Relaxed surfaces of Te3Ca4As2Ga2 (R-3m)

Miller indices refer to the conventional cell with roughly a = 4.2 Å, c = 57.6 Å. A slab's termination, or an adsorbate's site, needn't be the most stable one. Unless it was free, the lattice is the bulk crystal's, which may come from another functional.

A (1 0 -1 10) slab (8 As, 16 Ca, 8 Ga and 12 Te atoms), relaxed in r2SCAN+rVV10:
44
Lattice="4.231 0 0 0 22.9768 0 0 0 25.6195" pbc="T T F"
Te 2.116 8.507 7.669
Te 2.116 13.095 7.72
Ca 0 10.805 7.863
Te 2.116 17.698 8.029
Ca 0 6.326 8.131
Ca 0 15.393 8.085
As 2.116 4.169 8.285
Ga 0 2.77 8.416
Ca 0 19.975 8.485
As 2.116 22.148 8.597
Ga 0 0.448 9.099
Ga 2.116 4.731 10.763
Ca 2.116 8.364 10.925
Te 0 10.621 10.934
Ca 2.116 12.909 10.933
As 0 6.189 11.083
Te 0 15.162 11.179
Ca 2.116 17.44 11.239
Te 0 19.686 11.546
As 0 1.26 11.608
Ca 2.116 21.992 11.558
Ga 2.116 2.669 12.061
Ga 0 6.674 13.559
As 2.116 8.083 14.012
Ca 0 10.327 14.062
Te 2.116 12.633 14.073
Ca 0 14.879 14.381
Te 2.116 17.157 14.441
As 2.116 3.153 14.537
Ca 0 0.978 14.694
Ca 0 19.41 14.687
Te 2.116 21.698 14.685
Ga 0 4.611 14.857
Ga 2.116 8.894 16.521
As 0 10.171 17.022
Ca 2.116 12.344 17.135
Ga 2.116 6.573 17.203
As 0 5.173 17.334
Ca 2.116 3.016 17.489
Ca 2.116 16.926 17.535
Te 0 14.621 17.59
Ca 2.116 21.514 17.757
Te 0 19.224 17.9
Te 0 0.835 17.951

A (10-17) slab (8 As, 16 Ca, 8 Ga and 12 Te atoms), relaxed in r2SCAN+rVV10:
44
Lattice="4.231 0 0 -2.1155 21.2568 0 0 0 27.9286" pbc="T T F"
Te 0 14.976 7.803
As 0 10.381 7.994
Ca 2.116 12.683 8.042
Ca 2.116 17.268 8.312
Te 0 19.617 8.513
Ga 2.116 9.156 8.592
Ca 0 0.612 9.178
Te 2.116 2.969 9.436
Ca 0 5.212 10.153
Ga 0 11 10.455
As 2.116 7.528 10.571
As 2.116 12.32 10.933
Ca 0 14.496 10.973
Te 2.116 16.756 11.339
Ga 0 8.798 11.489
Ca 0 19.007 11.664
Te 2.116 21.233 12.225
Ca 2.116 2.254 12.571
Te 0 4.487 13.134
Ga 2.116 12.466 13.432
Ca 2.116 6.766 13.567
As 0 13.868 13.931
As 0 8.862 13.997
Ca 2.116 15.964 14.362
Ga 2.116 10.265 14.496
Te 0 18.244 14.795
Ca 2.116 20.477 15.358
Te 2.116 1.497 15.704
Ca 0 3.724 16.265
Ga 0 13.932 16.44
Te 2.116 5.974 16.589
Ca 0 8.235 16.956
As 2.116 10.411 16.996
As 2.116 15.202 17.358
Ga 0 11.731 17.473
Ca 0 17.518 17.776
Te 2.116 19.762 18.493
Ca 2.116 0.862 18.75
Ga 2.116 13.574 19.337
Te 0 3.113 19.416
Ca 2.116 5.463 19.616
Ca 2.116 10.048 19.886
As 0 12.35 19.935
Te 0 7.755 20.125

A (10-17) slab (8 As, 16 Ca, 8 Ga and 12 Te atoms), relaxed in r2SCAN+rVV10:
44
Lattice="4.231 0 0 -2.1155 21.2568 0 0 0 27.9286" pbc="T T F"
Te 0 14.982 7.812
As 0 10.48 7.959
Ca 2.116 12.679 8.012
Ga 2.116 8.952 8.268
Ca 2.116 17.273 8.317
Te 0 19.62 8.515
Ca 0 0.62 9.178
Te 2.116 2.973 9.439
Ca 0 5.225 10.153
Ga 0 10.937 10.397
As 2.116 7.535 10.571
As 2.116 12.332 10.938
Ca 0 14.506 10.976
Te 2.116 16.758 11.346
Ga 0 8.767 11.472
Ca 0 19.012 11.666
Te 2.116 21.234 12.223
Ca 2.116 2.252 12.569
Te 0 4.477 13.138
Ga 2.116 12.461 13.43
Ca 2.116 6.755 13.552
As 0 13.867 13.946
As 0 8.864 13.982
Ca 2.116 15.975 14.377
Ga 2.116 10.27 14.499
Te 0 18.254 14.791
Ca 2.116 20.479 15.359
Te 2.116 1.496 15.705
Ca 0 3.718 16.263
Ga 0 13.964 16.457
Te 2.116 5.972 16.583
Ca 0 8.225 16.952
As 2.116 10.399 16.99
As 2.116 15.196 17.358
Ga 0 11.794 17.532
Ca 0 17.506 17.775
Te 2.116 19.758 18.49
Ca 2.116 0.854 18.751
Te 0 3.11 19.414
Ca 2.116 5.457 19.612
Ga 2.116 13.778 19.661
Ca 2.116 10.051 19.916
As 0 12.251 19.969
Te 0 7.749 20.116
